Relaxed structures: I4/m Ti5Te4(100) on F-43m ZnTe(110)

2 cells of Ti5Te4(100) on 3 of ZnTe(110), with [001] along [1-1-2]; the film is strained by +3.8% and −0.3% in the plane and −2.0% along its normal. The learned potential PET-MAD placed the film on the substrate, for up to three pairs of terminations. DFT then relaxed up to 6 Å on each side of the interface, with the rest of the substrate held and the rest of the film rigid, and the same atoms of each slab alone.

The interface (51 Te, 30 Ti and 27 Zn atoms), relaxed in r2SCAN+rVV10:
108
Lattice="4.303 6.0853 0 -8.606 6.0853 0 0 0 50.4" pbc="T T F"
Te -2.155 4.4 7.415
Te 2.148 4.4 7.415
Te -2.155 10.485 7.415
Zn -4.308 5.62 8.143
Zn -0.005 5.62 8.143
Zn -4.308 11.705 8.143
Zn -2.153 3.059 9.676
Zn 2.15 3.059 9.676
Zn -2.153 9.144 9.676
Te -0.003 1.528 9.78
Te -4.306 7.613 9.78
Te -0.003 7.614 9.78
Te -2.151 4.547 11.884
Te 2.152 4.547 11.884
Zn -4.302 6.075 11.927
Zn 0.001 6.075 11.927
Te -2.151 10.633 11.884
Zn -4.302 12.16 11.927
Te 0 1.521 14.05
Zn -2.151 3.043 14.05
Zn 2.151 3.043 14.05
Te -4.303 7.607 14.05
Te 0 7.607 14.05
Zn -2.151 9.128 14.05
Zn 0 0 16.202
Te -6.454 4.564 16.202
Te -2.151 4.564 16.202
Te 2.151 4.564 16.202
Zn -4.303 6.085 16.202
Zn 0 6.085 16.202
Te 0 1.521 18.353
Zn -2.151 3.043 18.353
Zn 2.151 3.043 18.353
Te -4.303 7.607 18.353
Te 0 7.607 18.353
Zn -2.151 9.128 18.353
Te -2.156 4.601 20.429
Te 2.156 4.543 20.549
Zn -4.322 6.112 20.519
Zn 0.009 6.086 20.485
Zn -4.272 12.124 20.458
Te -2.131 10.606 20.566
Zn -2.109 3.007 22.486
Te 0.049 1.515 22.574
Te -0.003 7.672 22.594
Te -4.301 7.62 22.702
Zn 2.168 3.104 22.806
Zn -2.176 9.183 22.846
Zn 0.106 5.72 24.241
Zn -4.347 11.787 24.303
Zn -4.211 5.663 24.419
Te -2.006 4.354 24.656
Te 2.165 4.445 25.078
Te -2.181 10.622 25.102
Te -1.98 6.997 27.295
Te -3.757 3.695 27.519
Ti -2.064 9.618 28.282
Ti -4.383 6.189 28.466
Ti -1.993 4.977 29.184
Ti -0.012 7.666 29.15
Te -4.64 8.915 29.337
Te -6.894 5.907 29.533
Ti -4.57 4.196 30.217
Ti -2.378 7.377 30.202
Te -2.135 2.558 30.687
Te 0.022 5.594 30.836
Ti -5.034 7.007 31.384
Ti -3.011 9.91 31.415
Ti -2.459 4.997 32.034
Ti -0.226 8.13 32.034
Te 1.377 2.368 32.32
Te 3.511 5.401 32.328
Te -5.094 4.653 32.96
Te -2.872 7.644 33.009
Ti -1.209 1.908 33.277
Ti 0.942 4.951 33.277
Ti -7.23 6.155 33.889
Ti -5.079 9.197 33.889
Te -1.46 4.366 34.556
Te 0.691 7.409 34.556
Ti 0.869 2.719 35.155
Ti 3.02 5.762 35.155
Te -5.412 7.153 35.754
Te -3.261 10.196 35.754
Ti -1.798 2.33 36.419
Ti 0.354 5.373 36.419
Ti -7.811 6.571 37.031
Ti -5.66 9.614 37.031
Te -4.009 3.879 37.267
Te -1.857 6.922 37.267
Te 0.364 3.076 37.982
Te 2.515 6.119 37.982
Ti -4.487 6.5 38.264
Ti -2.335 9.542 38.264
Ti -1.809 4.609 38.847
Ti 0.342 7.651 38.847
Te -6.911 5.927 39.576
Te -4.759 8.97 39.576
Ti -4.503 4.235 40.08
Ti -2.352 7.278 40.08
Te -2.176 2.584 40.785
Te -0.024 5.626 40.785
Ti -4.816 6.73 41.227
Ti -2.664 9.772 41.227
Ti -2.562 5.137 41.826
Ti -0.411 8.179 41.826
Te -5.022 4.594 43.009
Te -2.871 7.636 43.009

The strained slab of I4/m Ti5Te4(100) alone (24 Te and 30 Ti atoms), relaxed in r2SCAN+rVV10:
54
Lattice="4.303 6.0853 0 -8.606 6.0853 0 0 0 28.8" pbc="T T F"
Te -3.982 3.89 6.589
Te -1.831 6.933 6.589
Ti -4.287 6.387 7.72
Ti -2.135 9.43 7.72
Ti -2.049 4.806 8.387
Ti 0.102 7.848 8.387
Te -6.823 5.899 8.759
Te -4.672 8.942 8.759
Ti -4.506 4.262 9.466
Ti -2.354 7.304 9.466
Te -2.108 2.566 9.984
Te 0.043 5.608 9.984
Ti -5.084 6.952 10.706
Ti -2.932 9.995 10.706
Ti -2.388 5.046 11.259
Ti -0.236 8.089 11.259
Te 1.38 2.382 11.579
Te 3.531 5.425 11.579
Te -5.029 4.631 12.241
Te -2.878 7.674 12.241
Ti -1.193 1.925 12.522
Ti 0.959 4.968 12.522
Ti -7.213 6.172 13.135
Ti -5.062 9.215 13.135
Te -1.443 4.384 13.801
Te 0.708 7.426 13.801
Ti 0.885 2.737 14.401
Ti 3.037 5.779 14.401
Te -5.396 7.17 14.999
Te -3.244 10.213 14.999
Ti -1.781 2.348 15.664
Ti 0.37 5.39 15.664
Ti -7.794 6.589 16.276
Ti -5.643 9.632 16.276
Te -3.992 3.897 16.512
Te -1.841 6.94 16.512
Te 0.38 3.094 17.227
Te 2.532 6.136 17.227
Ti -4.47 6.517 17.51
Ti -2.319 9.56 17.51
Ti -1.793 4.626 18.092
Ti 0.358 7.669 18.092
Te -6.894 5.944 18.821
Te -4.743 8.987 18.821
Ti -4.487 4.253 19.325
Ti -2.335 7.296 19.325
Te -2.159 2.601 20.03
Te -0.008 5.644 20.03
Ti -4.8 6.747 20.472
Ti -2.648 9.79 20.472
Ti -2.546 5.154 21.071
Ti -0.394 8.197 21.071
Te -5.006 4.611 22.254
Te -2.854 7.654 22.254
